Relaxed point defects in CuGa2AsSe2 (I-4m2)

Each is one defect in a periodic cell, named by the atoms that it adds and removes. Nearby atoms may have rearranged, and its site needn't be the most stable one. Unless it was free, the lattice is the bulk crystal's, which may come from another functional.

One Se vacancy (As9Cu9Ga18Se17, charge -2), loosely relaxed in r2SCAN:
53
Lattice="11.889 0 0 0 11.889 0 5.9445 5.9445 8.4607" pbc="T T T"
Cu 3.984 0.045 0.041
Cu 3.976 3.891 0.048
Cu 11.738 7.892 0.051
Cu 7.195 7.811 0.905
Se 5.995 3.838 1.335
Se 6.002 11.924 1.335
Se 1.99 3.949 1.367
Se 9.936 3.962 1.391
Se 1.944 7.947 1.392
Se 9.751 7.947 1.436
Se 1.994 11.896 1.366
Se 9.92 11.893 1.391
Ga 6.081 6.148 2.232
Ga 6.091 9.56 2.312
Ga 2.067 5.926 2.849
Ga 5.961 13.811 2.8
Ga 2.008 13.861 2.844
Ga 9.889 5.94 2.887
Ga 2.088 9.934 2.883
Ga 9.898 9.934 2.924
Ga 9.911 13.865 2.859
As 4.171 5.954 4.049
As 4.185 9.939 4.093
As 7.834 5.924 4.168
As 11.935 5.958 4.228
As 7.845 9.929 4.202
As 11.951 9.944 4.262
As 3.989 13.841 4.255
As 7.925 13.852 4.277
As 11.909 13.86 4.275
Ga 4.02 7.938 5.479
Ga 3.962 4.019 5.569
Ga 7.913 3.994 5.635
Ga 7.953 7.923 5.563
Ga 11.947 7.942 5.659
Ga 7.93 11.837 5.672
Ga 15.776 11.811 5.664
Ga 11.955 15.869 5.668
Ga 11.959 11.898 5.759
Se 5.967 7.926 7.041
Se 13.981 7.967 7.037
Se 9.921 7.936 7.06
Se 5.924 11.897 7.108
Se 13.9 15.821 7.119
Se 5.924 15.857 7.098
Se 9.942 15.909 7.122
Se 9.943 11.867 7.163
Se 13.85 12.058 7.285
Cu 9.622 13.895 8.269
Cu 17.805 5.942 8.448
Cu 13.87 5.952 8.388
Cu 13.884 9.924 8.422
Cu 17.814 9.864 8.438

One Se vacancy (As9Cu9Ga18Se17, charge -1, atomic moments summing to 0.7 μB), loosely relaxed in r2SCAN:
53
Lattice="11.889 0 0 0 11.889 0 5.9445 5.9445 8.4607" pbc="T T T"
Cu 3.998 0.034 0.016
Cu 3.989 3.917 0.034
Cu 11.726 7.922 0.054
Cu 7.199 7.732 0.989
Se 5.999 3.87 1.332
Se 2.008 11.899 1.35
Se 6.02 11.868 1.295
Se 2.001 3.959 1.357
Se 9.938 3.959 1.379
Se 9.738 7.943 1.431
Se 1.926 7.959 1.381
Se 9.935 11.886 1.373
Ga 6.093 6.111 2.438
Ga 6.1 9.555 2.421
Ga 2.059 5.94 2.822
Ga 5.958 13.781 2.787
Ga 2 13.863 2.82
Ga 9.914 13.855 2.832
Ga 9.909 5.929 2.869
Ga 2.073 9.945 2.861
Ga 9.912 9.937 2.902
As 4.139 5.97 4.075
As 4.143 9.94 4.12
As 7.892 5.922 4.214
As 11.943 5.965 4.215
As 7.881 9.903 4.218
As 3.984 13.85 4.228
As 7.924 13.841 4.248
As 11.949 9.949 4.253
As 11.903 13.868 4.25
Ga 4.017 7.946 5.508
Ga 3.976 4.006 5.565
Ga 11.953 3.984 5.639
Ga 7.967 7.917 5.613
Ga 11.95 7.945 5.643
Ga 7.903 15.843 5.639
Ga 7.883 11.851 5.66
Ga 11.927 11.911 5.729
Ga 15.794 11.859 5.678
Se 13.97 7.969 7.038
Se 5.965 7.937 7.055
Se 9.952 7.942 7.078
Se 5.911 11.915 7.13
Se 9.906 11.868 7.132
Se 13.912 15.846 7.075
Se 5.922 15.866 7.092
Se 9.94 15.906 7.095
Se 13.816 12.046 7.277
Cu 9.574 13.895 8.234
Cu 5.939 5.948 8.446
Cu 13.895 5.955 8.371
Cu 5.938 9.879 8.445
Cu 13.886 9.918 8.412

One Se vacancy (As9Cu9Ga18Se17, charge -3, atomic moments summing to 0.6 μB), loosely relaxed in r2SCAN:
53
Lattice="11.889 0 0 0 11.889 0 5.9445 5.9445 8.4607" pbc="T T T"
Cu 3.979 0.06 0.044
Cu 11.761 7.884 0.048
Cu 3.98 3.897 0.057
Cu 7.259 7.911 0.677
Se 5.996 11.947 1.328
Se 1.995 3.942 1.383
Se 5.989 3.892 1.352
Se 9.944 3.952 1.393
Se 1.945 7.94 1.4
Se 9.797 7.939 1.446
Se 1.994 11.914 1.385
Se 9.931 11.887 1.394
Ga 6.051 6.344 2.14
Ga 6.134 9.475 2.228
Ga 5.917 13.839 2.807
Ga 2.09 5.928 2.86
Ga 9.907 5.927 2.902
Ga 2.132 9.93 2.879
Ga 9.936 9.925 2.931
Ga 2.028 13.869 2.881
Ga 9.893 13.858 2.858
As 4.197 5.925 4.032
As 4.262 9.894 4.022
As 7.826 5.936 4.14
As 7.869 9.905 4.185
As 11.954 5.941 4.258
As 11.991 9.959 4.285
As 3.981 13.818 4.304
As 7.906 13.847 4.271
As 11.891 13.864 4.28
Ga 4.054 7.917 5.434
Ga 7.873 3.994 5.621
Ga 15.787 4.021 5.62
Ga 7.963 7.908 5.564
Ga 11.963 7.944 5.663
Ga 15.717 11.715 5.692
Ga 7.888 11.827 5.663
Ga 11.92 15.854 5.707
Ga 11.939 11.916 5.788
Se 14.01 7.972 7.015
Se 5.98 7.913 7.051
Se 9.935 7.946 7.057
Se 5.93 11.882 7.125
Se 9.906 11.863 7.148
Se 5.921 15.841 7.116
Se 9.892 15.926 7.114
Se 13.808 15.771 7.225
Se 13.779 12.102 7.374
Cu 9.612 13.894 8.26
Cu 13.875 5.965 8.387
Cu 5.942 9.854 8.448
Cu 13.877 9.916 8.427
Cu 17.82 17.821 8.454

One As vacancy (As8Cu9Ga18Se18, charge -3), loosely relaxed in r2SCAN:
53
Lattice="11.889 0 0 0 11.889 0 5.9445 5.9445 8.4607" pbc="T T T"
Cu 3.963 3.922 0.022
Cu 11.842 4.018 0.037
Cu 0.032 11.857 0.027
Se 1.992 4.066 1.338
Se 5.983 7.924 1.337
Se 9.911 11.793 1.323
Se 5.987 3.973 1.355
Se 9.95 7.858 1.391
Se 1.995 7.999 1.393
Se 5.945 11.893 1.358
Se 1.993 11.973 1.414
Se 9.959 3.865 1.464
Ga 9.982 5.869 2.845
Ga 5.958 5.95 2.819
Ga 13.825 5.992 2.815
Ga 5.928 9.896 2.808
Ga 9.946 9.857 2.817
Ga 13.785 9.999 2.825
Ga 5.955 13.868 2.87
Ga 13.275 2.186 3.011
Ga 10.545 13.506 3.061
As 8.096 13.828 4.13
As 3.833 13.894 4.139
As 3.968 5.945 4.227
As 7.95 5.918 4.232
As 3.938 9.929 4.222
As 7.916 9.897 4.226
As 11.917 5.815 4.314
As 11.849 10.075 4.321
Ga 11.529 12.52 5.394
Ga 12.092 15.257 5.44
Ga 3.971 7.936 5.634
Ga 7.916 7.909 5.645
Ga 11.887 7.936 5.584
Ga 7.877 11.927 5.636
Ga 15.777 11.96 5.608
Ga 4.011 15.802 5.64
Ga 8.018 15.763 5.628
Se 13.773 11.94 6.99
Se 9.994 15.86 7.038
Se 9.913 7.925 7.097
Se 5.944 7.961 7.117
Se 13.882 7.966 7.099
Se 5.878 11.928 7.062
Se 9.813 11.89 7.132
Se 6.019 15.863 7.06
Se 13.974 15.862 7.116
Cu 13.832 5.942 8.433
Cu 13.929 13.823 8.416
Cu 9.88 13.899 8.426
Cu 13.923 9.959 8.457
Cu 5.957 13.88 8.457
Cu 9.856 17.778 8.457

One As vacancy (As8Cu9Ga18Se18, charge +1), loosely relaxed in r2SCAN:
53
Lattice="11.889 0 0 0 11.889 0 5.9445 5.9445 8.4607" pbc="T T T"
Cu 3.975 0.018 0.001
Cu 3.931 7.883 0.032
Cu 7.936 7.895 0.02
Cu 7.92 11.88 0.007
Se 1.973 3.956 1.337
Se 5.968 3.979 1.344
Se 1.964 11.845 1.335
Se 9.945 3.926 1.373
Se 1.967 7.911 1.367
Se 5.956 7.922 1.362
Se 9.93 7.911 1.363
Se 5.958 11.876 1.361
Se 9.94 11.896 1.373
Ga 1.938 1.939 2.748
Ga 5.962 1.983 2.777
Ga 2 5.928 2.81
Ga 5.953 5.946 2.814
Ga 9.892 5.925 2.799
Ga 5.954 9.888 2.825
Ga 9.918 9.891 2.804
Ga 13.857 9.88 2.825
Ga 10.148 13.829 2.922
As 3.968 5.948 4.228
As 7.93 5.938 4.234
As 11.89 5.945 4.206
As 3.964 9.908 4.224
As 7.941 9.915 4.225
As 11.884 9.94 4.24
As 3.924 13.866 4.215
As 7.996 13.862 4.186
Ga 11.863 12.031 5.543
Ga 3.961 3.96 5.62
Ga 3.973 7.931 5.643
Ga 7.909 7.932 5.631
Ga 7.914 11.905 5.628
Ga 15.839 11.885 5.64
Ga 7.898 15.823 5.619
Ga 11.89 7.946 5.682
Ga 11.86 4.099 5.786
Se 5.948 7.937 7.099
Se 9.897 7.941 7.097
Se 13.886 7.945 7.107
Se 5.938 11.908 7.077
Se 9.918 11.923 7.072
Se 13.842 11.923 7.079
Se 5.931 15.839 7.08
Se 9.859 15.832 7.134
Se 13.884 15.843 7.123
Cu 9.897 9.905 8.45
Cu 17.809 9.924 8.439
Cu 17.815 13.85 8.449
Cu 17.801 17.798 8.43
Cu 13.903 9.934 8.457

One As vacancy (As8Cu9Ga18Se18, charge -1), loosely relaxed in r2SCAN:
53
Lattice="11.889 0 0 0 11.889 0 5.9445 5.9445 8.4607" pbc="T T T"
Cu 3.975 3.924 0.011
Cu 3.925 7.901 0.029
Cu 8.022 7.93 0.049
Se 1.982 3.973 1.319
Se 9.966 3.999 1.331
Se 1.997 11.818 1.28
Se 9.928 11.881 1.339
Se 5.979 3.968 1.367
Se 1.967 7.904 1.423
Se 5.984 7.921 1.356
Se 9.997 7.941 1.44
Se 5.965 11.891 1.374
Ga 13.289 13.787 2.714
Ga 10.478 1.967 2.774
Ga 5.935 5.947 2.828
Ga 13.804 5.885 2.839
Ga 5.945 9.889 2.822
Ga 13.811 9.917 2.829
Ga 5.932 13.869 2.849
Ga 9.953 5.926 2.858
Ga 9.969 9.949 2.858
As 3.746 13.857 4.121
As 8.15 13.881 4.114
As 3.941 5.919 4.227
As 7.928 5.932 4.232
As 3.953 9.908 4.22
As 7.938 9.919 4.228
As 11.878 5.723 4.334
As 11.9 10.131 4.339
Ga 3.967 7.915 5.623
Ga 7.91 7.925 5.63
Ga 11.889 7.911 5.603
Ga 3.946 11.931 5.596
Ga 7.97 11.951 5.597
Ga 7.937 15.792 5.624
Ga 15.794 15.782 5.617
Ga 11.875 12.455 5.683
Ga 11.805 15.267 5.736
Se 5.962 11.976 7.013
Se 5.925 15.835 7.03
Se 9.912 7.944 7.079
Se 5.942 7.963 7.094
Se 13.877 7.955 7.086
Se 9.9 11.906 7.118
Se 13.908 11.945 7.124
Se 13.881 15.851 7.134
Se 9.84 15.868 7.173
Cu 13.836 5.953 8.444
Cu 5.949 10.001 8.404
Cu 5.92 17.794 8.422
Cu 9.941 5.977 8.458
Cu 13.89 9.923 8.456
Cu 5.962 13.884 8.457

One As vacancy (As8Cu9Ga18Se18, charge -4, atomic moments summing to 0.7 μB), loosely relaxed in r2SCAN:
53
Lattice="11.889 0 0 0 11.889 0 5.9445 5.9445 8.4607" pbc="T T T"
Cu 3.931 3.935 0.028
Cu 11.867 4.017 0.044
Cu 11.888 11.868 0.058
Se 5.984 7.923 1.335
Se 9.941 3.943 1.427
Se 1.983 4.002 1.386
Se 5.971 3.957 1.36
Se 9.948 7.923 1.378
Se 2.018 7.963 1.381
Se 1.991 11.935 1.413
Se 5.943 11.892 1.354
Se 9.895 11.866 1.372
Ga 5.947 5.942 2.814
Ga 9.977 5.923 2.818
Ga 13.808 5.957 2.807
Ga 5.931 9.899 2.808
Ga 9.958 9.911 2.816
Ga 13.793 9.961 2.812
Ga 5.953 13.857 2.9
Ga 10.534 13.678 3.147
Ga 13.244 13.943 3.145
As 8.075 13.851 4.142
As 3.957 5.935 4.226
As 7.943 5.927 4.222
As 3.946 9.922 4.23
As 7.923 9.903 4.226
As 3.856 13.872 4.155
As 11.893 5.835 4.299
As 11.871 10.054 4.312
Ga 11.698 12.511 5.308
Ga 11.965 15.224 5.31
Ga 3.961 7.925 5.637
Ga 7.918 7.911 5.645
Ga 11.877 7.932 5.554
Ga 7.931 11.938 5.637
Ga 15.832 11.955 5.635
Ga 3.979 15.786 5.647
Ga 7.983 15.774 5.641
Se 13.852 11.92 7.027
Se 9.957 15.86 7.041
Se 9.911 7.923 7.098
Se 5.942 7.964 7.118
Se 13.866 7.952 7.093
Se 5.943 11.927 7.076
Se 9.886 11.874 7.082
Se 5.985 15.887 7.073
Se 13.912 15.852 7.069
Cu 13.926 13.846 8.409
Cu 9.887 13.867 8.395
Cu 13.845 17.801 8.425
Cu 13.914 9.949 8.458
Cu 5.966 13.891 8.457
Cu 9.846 17.771 8.457

One As vacancy (As8Cu9Ga18Se18, charge -2, atomic moments summing to 0.7 μB), loosely relaxed in r2SCAN:
53
Lattice="11.889 0 0 0 11.889 0 5.9445 5.9445 8.4607" pbc="T T T"
Cu 3.974 3.924 0.013
Cu 7.999 7.897 0.003
Se 1.989 4.029 1.318
Se 5.979 7.919 1.349
Se 9.92 11.831 1.332
Se 9.961 3.909 1.409
Se 5.982 3.965 1.363
Se 9.971 7.89 1.413
Se 1.981 7.959 1.406
Se 1.996 11.912 1.352
Se 5.955 11.889 1.369
Ga 5.948 5.943 2.825
Ga 13.817 5.943 2.82
Ga 5.929 9.889 2.819
Ga 9.953 9.896 2.835
Ga 13.79 9.965 2.822
Ga 13.3 2.052 2.866
Ga 9.968 5.887 2.85
Ga 10.528 13.683 2.926
Ga 5.95 13.865 2.865
As 8.126 13.847 4.126
As 3.797 13.882 4.134
As 3.955 5.934 4.226
As 7.941 5.915 4.234
As 3.934 9.922 4.221
As 7.923 9.905 4.227
As 11.902 5.777 4.319
As 11.868 10.106 4.326
Ga 11.703 12.507 5.527
Ga 3.965 7.927 5.627
Ga 7.91 7.911 5.635
Ga 11.884 7.93 5.587
Ga 7.917 11.934 5.62
Ga 15.793 11.949 5.605
Ga 11.962 15.279 5.588
Ga 3.965 15.797 5.632
Ga 7.986 15.768 5.63
Se 5.909 11.949 7.04
Se 13.816 11.94 7.047
Se 5.981 15.849 7.047
Se 9.91 7.935 7.085
Se 5.94 7.959 7.103
Se 13.875 7.961 7.089
Se 9.852 11.899 7.123
Se 9.933 15.864 7.1
Se 13.94 15.857 7.136
Cu 13.835 5.954 8.441
Cu 13.907 9.939 8.458
Cu 17.806 9.978 8.45
Cu 5.958 13.88 8.457
Cu 9.873 13.874 8.457
Cu 5.949 17.796 8.457
Cu 9.903 17.826 8.457

One Cu vacancy (As9Cu8Ga18Se18, charge -1), relaxed in r2SCAN:
53
Lattice="11.889 0 0 0 11.889 0 5.9445 5.9445 8.4607" pbc="T T T"
Cu 3.944 3.949 0
Cu 3.946 7.926 0.004
Cu 7.925 7.927 0
Cu 3.918 11.883 0.064
Cu 7.99 11.883 0.057
Se 9.931 3.951 1.349
Se 10.027 11.882 1.32
Se 1.981 3.949 1.36
Se 5.955 3.958 1.358
Se 1.983 7.929 1.365
Se 5.958 7.929 1.361
Se 9.931 7.923 1.357
Se 1.945 11.881 1.376
Se 5.976 11.898 1.352
Ga 5.933 5.937 2.819
Ga 9.891 5.927 2.805
Ga 13.857 5.931 2.809
Ga 1.988 9.933 2.81
Ga 5.946 9.915 2.812
Ga 9.909 9.94 2.779
Ga 1.988 13.83 2.813
Ga 9.906 13.822 2.786
Ga 5.942 13.861 2.824
As 3.949 5.943 4.229
As 7.919 5.945 4.228
As 11.874 5.932 4.23
As 3.967 9.914 4.23
As 7.936 9.911 4.216
As 11.885 9.896 4.23
As 3.964 13.884 4.244
As 7.932 13.879 4.231
As 11.887 13.867 4.233
Ga 3.985 7.935 5.648
Ga 7.882 7.936 5.649
Ga 3.968 11.893 5.647
Ga 7.914 11.888 5.636
Ga 11.878 11.88 5.641
Ga 11.873 7.916 5.651
Ga 11.87 15.839 5.656
Ga 3.992 15.856 5.682
Ga 7.877 15.853 5.675
Se 5.932 7.891 7.084
Se 9.891 7.929 7.101
Se 13.871 7.931 7.095
Se 5.95 11.922 7.108
Se 9.899 11.904 7.103
Se 13.871 11.905 7.099
Se 9.894 15.88 7.112
Se 13.865 15.879 7.104
Se 5.935 15.973 7.14
Cu 5.931 9.864 8.397
Cu 5.932 13.936 8.402
Cu 13.866 9.893 8.457

One Ga vacancy (As9Cu9Ga17Se18, charge -3), relaxed in r2SCAN:
53
Lattice="11.889 0 0 0 11.889 0 5.9445 5.9445 8.4607" pbc="T T T"
Cu 11.898 3.967 0.017
Cu 11.889 7.925 0.028
Cu 11.871 11.884 0.043
Se 5.969 3.955 1.316
Se 5.966 7.915 1.309
Se 2.027 3.966 1.362
Se 9.929 3.965 1.374
Se 2.026 7.95 1.366
Se 9.919 7.963 1.385
Se 1.989 11.887 1.401
Se 5.945 11.878 1.353
Se 9.896 11.896 1.392
Ga 5.923 1.987 2.819
Ga 5.943 5.936 2.773
Ga 9.942 5.96 2.804
Ga 13.843 5.955 2.79
Ga 5.922 9.869 2.819
Ga 10.04 9.912 2.915
Ga 13.701 9.889 2.918
Ga 10.024 13.891 2.884
Ga 13.729 13.889 2.881
As 3.961 5.944 4.214
As 7.929 5.95 4.211
As 3.931 9.938 4.221
As 7.932 9.937 4.206
As 3.928 13.827 4.219
As 7.935 13.84 4.201
As 11.895 5.973 4.257
As 11.875 13.621 4.387
As 11.866 10.233 4.467
Ga 11.882 8.073 5.543
Ga 11.874 15.744 5.516
Ga 3.952 7.951 5.624
Ga 7.928 7.956 5.623
Ga 3.951 15.818 5.617
Ga 7.926 15.822 5.615
Ga 7.987 11.886 5.724
Ga 15.815 11.877 5.75
Se 9.975 11.875 6.975
Se 13.872 11.871 7.049
Se 5.946 7.942 7.096
Se 9.912 7.924 7.078
Se 13.864 7.924 7.076
Se 5.974 11.916 7.103
Se 13.855 15.847 7.058
Se 5.945 15.879 7.089
Se 9.911 15.853 7.066
Cu 13.904 9.931 8.411
Cu 9.879 9.952 8.375
Cu 9.88 13.77 8.374
Cu 13.889 13.789 8.4
Cu 9.867 17.804 8.449
Cu 13.856 17.8 8.437

One Ga vacancy (As9Cu9Ga17Se18, charge -2, atomic moments summing to 0.8 μB), relaxed in r2SCAN:
53
Lattice="11.889 0 0 0 11.889 0 5.9445 5.9445 8.4607" pbc="T T T"
Cu 0.014 3.973 0.013
Cu 11.899 7.933 0.028
Cu 11.873 11.891 0.042
Se 5.97 3.959 1.317
Se 5.978 7.918 1.306
Se 5.944 11.878 1.345
Se 2.02 3.962 1.361
Se 9.939 3.972 1.372
Se 2.03 7.944 1.36
Se 9.933 7.969 1.388
Se 1.988 11.88 1.395
Se 9.897 11.892 1.384
Ga 5.944 5.941 2.778
Ga 9.932 5.966 2.813
Ga 13.841 5.952 2.791
Ga 5.923 9.869 2.816
Ga 5.92 13.86 2.815
Ga 10.034 9.917 2.923
Ga 13.696 9.88 2.91
Ga 9.995 13.868 2.877
Ga 13.733 13.872 2.873
As 3.959 5.942 4.212
As 7.925 5.945 4.219
As 3.929 9.934 4.21
As 7.928 9.936 4.207
As 3.926 13.833 4.213
As 7.927 13.837 4.208
As 11.891 5.963 4.258
As 11.866 13.631 4.377
As 11.871 10.236 4.464
Ga 11.869 8.067 5.535
Ga 11.867 15.742 5.536
Ga 3.956 7.949 5.618
Ga 7.916 7.953 5.623
Ga 3.954 15.82 5.617
Ga 7.912 15.818 5.622
Ga 7.977 11.876 5.726
Ga 15.83 11.876 5.725
Se 9.983 11.88 6.971
Se 5.941 7.943 7.098
Se 9.908 7.93 7.077
Se 13.862 7.931 7.069
Se 5.968 11.919 7.11
Se 13.899 11.874 7.076
Se 5.938 15.883 7.097
Se 9.902 15.852 7.074
Se 13.86 15.855 7.067
Cu 13.919 9.923 8.427
Cu 9.879 9.957 8.382
Cu 9.892 13.767 8.373
Cu 13.924 13.799 8.396
Cu 9.866 17.808 8.446
Cu 13.856 17.813 8.437

One interstitial Se atom (As9Cu9Ga18Se19, charge -2), loosely relaxed in r2SCAN:
55
Lattice="11.889 0 0 0 11.889 0 5.9445 5.9445 8.4607" pbc="T T T"
Cu 4.013 0.083 0.031
Cu 0.059 3.924 0.041
Cu 8.004 3.926 0.026
Cu 0.045 11.89 0.036
Cu 7.957 11.88 0.014
Cu 4.072 4.012 0.187
Cu 7.937 7.764 0.225
Se 5.723 8.778 0.595
Se 6.123 3.848 1.447
Se 10.004 3.982 1.423
Se 10.058 7.918 1.414
Se 2.047 11.893 1.415
Se 9.977 11.899 1.41
Se 6.014 11.987 1.409
Se 2.025 3.951 1.458
Se 1.876 7.919 1.487
Ga 4.776 6.08 1.647
Se 6.845 7.196 2.451
Ga 5.972 9.875 2.726
Ga 5.985 13.87 2.834
Ga 9.974 5.939 2.934
Ga 2.024 9.909 2.874
Ga 9.951 9.898 2.861
Ga 2.036 13.858 2.893
Ga 9.939 13.882 2.872
Ga 13.99 5.913 3.002
As 4.19 5.855 4.205
As 4.037 9.844 4.24
As 7.93 9.89 4.215
As 7.965 5.949 4.28
As 11.956 5.935 4.318
As 11.934 9.912 4.295
As 4.027 13.867 4.291
As 7.942 13.882 4.262
As 11.928 13.892 4.301
Ga 7.902 3.984 5.642
Ga 4.034 7.799 5.607
Ga 3.996 11.849 5.645
Ga 7.948 11.867 5.576
Ga 3.987 4.002 5.673
Ga 8.033 7.907 5.685
Ga 11.959 7.925 5.723
Ga 11.907 11.899 5.694
Ga 11.952 15.864 5.757
Se 6.021 7.932 7.11
Se 13.974 7.934 7.109
Se 5.991 11.858 7.094
Se 9.872 11.886 7.058
Se 13.913 11.881 7.135
Se 13.986 15.842 7.142
Se 5.976 15.864 7.137
Se 9.858 15.948 7.09
Se 9.984 8.041 7.18
Cu 5.968 13.834 8.398
Cu 9.597 13.817 8.43

One interstitial Se atom (As9Cu9Ga18Se19, charge -1, atomic moments summing to 0.7 μB), loosely relaxed in r2SCAN:
55
Lattice="11.889 0 0 0 11.889 0 5.9445 5.9445 8.4607" pbc="T T T"
Cu 0.04 0.014 0.021
Cu 7.971 0.048 0.008
Cu 0.029 3.942 0.011
Cu 4.003 4.062 0.144
Cu 7.995 7.911 0.093
Cu 3.87 7.344 0.41
Se 5.735 8.727 0.637
Se 6.106 3.784 1.306
Se 1.994 3.968 1.437
Se 9.991 3.992 1.415
Se 10.047 7.938 1.399
Se 2.044 11.903 1.384
Se 9.975 11.927 1.392
Se 6.009 12.048 1.366
Se 1.888 7.879 1.494
Ga 5.023 5.86 1.962
Se 6.919 7.172 2.468
Ga 5.953 9.99 2.688
Ga 2.01 9.92 2.846
Ga 9.941 9.928 2.829
Ga 9.939 5.949 2.92
Ga 5.985 13.888 2.866
Ga 9.925 13.892 2.861
Ga 13.897 13.863 2.863
Ga 13.818 5.903 2.999
As 4.009 5.867 4.213
As 4.03 9.893 4.195
As 7.917 9.894 4.177
As 7.987 5.909 4.327
As 11.921 9.933 4.265
As 4.005 13.863 4.262
As 7.947 13.888 4.278
As 11.917 13.914 4.286
As 11.873 5.955 4.371
Ga 4.065 7.879 5.574
Ga 3.996 11.861 5.645
Ga 7.927 11.856 5.577
Ga 8.015 7.911 5.659
Ga 11.928 7.97 5.723
Ga 11.941 11.916 5.662
Ga 4.016 15.848 5.666
Ga 7.966 15.846 5.721
Ga 11.918 15.872 5.765
Se 9.902 11.858 7.019
Se 6.007 7.943 7.097
Se 13.988 7.957 7.059
Se 5.983 11.875 7.09
Se 13.919 11.932 7.127
Se 5.973 15.865 7.145
Se 13.988 15.912 7.114
Se 9.947 8.047 7.169
Se 9.912 15.888 7.175
Cu 9.945 6.021 8.445
Cu 14.008 9.91 8.426
Cu 5.97 13.838 8.415

One interstitial As atom (As10Cu9Ga18Se18, charge +1), loosely relaxed in r2SCAN:
55
Lattice="11.889 0 0 0 11.889 0 5.9445 5.9445 8.4607" pbc="T T T"
Cu 7.951 3.95 0
Cu 4.005 3.959 0
Cu 3.972 11.888 0.004
Cu 7.96 7.903 0.07
Cu 7.95 11.872 0.086
Se 2.037 3.959 1.338
Se 9.967 3.96 1.339
Se 5.997 3.967 1.365
Se 2.043 7.922 1.373
Se 5.955 7.882 1.431
Se 9.998 7.857 1.388
Se 2.024 11.887 1.377
Se 9.999 11.935 1.403
Se 5.944 11.956 1.452
Ga 2.025 1.993 2.797
Ga 9.938 2.021 2.812
Ga 2.035 5.917 2.791
Ga 5.978 5.909 2.846
Ga 9.956 5.893 2.819
Ga 2.005 9.898 2.824
Ga 9.927 9.881 2.829
Ga 5.972 2.034 2.858
Ga 5.958 9.903 2.854
As 3.997 5.948 4.234
As 7.976 5.946 4.211
As 11.935 5.968 4.194
As 7.953 9.905 4.243
As 11.915 9.9 4.241
As 11.92 13.843 4.197
As 3.986 13.885 4.245
As 7.971 13.868 4.217
As 3.973 9.909 4.259
Ga 11.653 3.971 5.456
Ga 4.178 3.983 5.594
Ga 7.987 3.967 5.574
Ga 7.96 7.908 5.647
Ga 7.958 11.896 5.648
Ga 3.996 7.919 5.661
Ga 11.894 7.918 5.662
Ga 4.002 11.898 5.658
Ga 11.895 11.883 5.656
Se 5.983 7.929 7.099
Se 9.934 7.94 7.115
Se 13.894 7.919 7.108
Se 5.983 11.9 7.103
Se 9.934 11.906 7.109
Se 13.896 11.911 7.101
Se 6.167 15.85 7.067
Se 9.822 15.872 7.083
Se 12.809 15.868 7.562
As 15.109 15.853 7.759
Cu 5.981 9.892 8.444
Cu 5.988 17.802 8.431
Cu 6.013 13.855 8.458
Cu 9.924 13.861 8.453

One interstitial As atom (As10Cu9Ga18Se18, charge +3), loosely relaxed in r2SCAN:
55
Lattice="11.889 0 0 0 11.889 0 5.9445 5.9445 8.4607" pbc="T T T"
Cu 3.972 3.967 0.01
Cu 7.948 3.974 0.034
As 7.974 9.946 1.144
Se 2.015 3.955 1.342
Se 5.972 3.951 1.327
Se 9.96 3.969 1.325
Se 5.86 7.885 1.335
Se 5.85 11.912 1.328
Se 2.004 7.91 1.382
Se 10.058 7.927 1.354
Se 2.014 11.881 1.376
Se 10.09 11.903 1.363
Ga 1.997 1.998 2.796
Ga 5.974 2.019 2.811
Ga 9.918 2.037 2.808
Ga 1.998 5.899 2.805
Ga 5.971 5.878 2.808
Ga 9.918 5.893 2.808
Ga 1.98 9.891 2.807
Ga 5.855 9.882 2.897
Ga 10.029 9.893 2.944
As 3.988 5.948 4.208
As 7.947 5.945 4.206
As 11.902 5.956 4.205
As 3.981 13.837 4.205
As 11.906 13.841 4.207
As 7.949 13.856 4.204
As 3.909 9.896 4.282
As 7.933 9.903 4.26
As 11.971 9.895 4.321
Ga 11.748 3.955 5.541
Ga 4.125 3.947 5.554
Ga 7.942 3.956 5.592
Ga 3.996 7.89 5.66
Ga 7.945 7.888 5.655
Ga 11.887 7.878 5.686
Ga 3.991 11.9 5.663
Ga 7.938 11.91 5.653
Ga 11.883 11.908 5.676
Se 13.889 15.899 6.913
Se 5.972 7.957 7.092
Se 9.912 7.964 7.113
Se 13.897 7.97 7.116
Se 5.964 11.88 7.094
Se 9.913 11.879 7.1
Se 13.886 11.902 7.115
Se 6.004 15.858 7.078
Se 9.883 15.854 7.083
Cu 9.818 5.949 8.376
Cu 6.041 5.951 8.393
Cu 13.898 6.005 8.414
Cu 9.823 13.841 8.404
Cu 6.027 13.853 8.402
Cu 13.873 13.883 8.385
Cu 5.973 9.896 8.455

One interstitial As atom (As10Cu9Ga18Se18, charge -1), loosely relaxed in r2SCAN:
55
Lattice="11.889 0 0 0 11.889 0 5.9445 5.9445 8.4607" pbc="T T T"
Cu 11.863 0.038 0.025
Cu 3.894 3.924 0.035
Cu 7.864 4.017 0.018
Cu 11.828 3.974 0.004
Cu 3.753 7.62 0.069
As 5.806 8.447 0.66
Se 10.077 8.004 1.247
Se 5.943 12.071 1.319
Se 5.902 3.865 1.372
Se 1.942 3.963 1.376
Se 9.871 3.992 1.365
Se 1.91 7.92 1.421
Se 1.984 11.919 1.368
Se 9.901 11.954 1.371
Se 7.137 7.173 2.192
Ga 5.851 9.941 2.521
Ga 9.872 2.024 2.846
Ga 13.797 5.927 2.841
Ga 9.711 6.014 2.766
Ga 9.879 9.915 2.766
Ga 13.844 9.932 2.837
Ga 13.85 13.881 2.846
Ga 5.924 13.864 2.855
Ga 5.951 5.487 3.126
As 7.82 9.815 4.076
As 3.909 5.971 4.228
As 11.791 5.977 4.205
As 3.989 9.943 4.153
As 11.847 9.946 4.223
As 7.909 13.827 4.278
As 3.948 13.9 4.265
As 11.867 13.918 4.266
As 8.001 5.698 4.51
Ga 7.893 11.744 5.527
Ga 3.977 4.022 5.634
Ga 7.866 7.874 5.59
Ga 3.965 7.986 5.599
Ga 11.853 7.951 5.627
Ga 15.822 11.874 5.63
Ga 11.895 4.032 5.673
Ga 11.865 11.915 5.656
Ga 8.039 15.659 5.878
Se 13.866 8.042 7.044
Se 9.837 11.799 7.032
Se 5.946 11.876 7.047
Se 13.943 16.051 7.039
Se 5.911 7.962 7.089
Se 9.864 7.968 7.069
Se 13.859 11.969 7.098
Se 5.944 15.912 7.121
Se 10.02 15.817 7.264
Cu 6.03 13.859 8.317
Cu 14.01 14.032 8.299
Cu 9.872 6.002 8.437
Cu 13.859 6.084 8.452
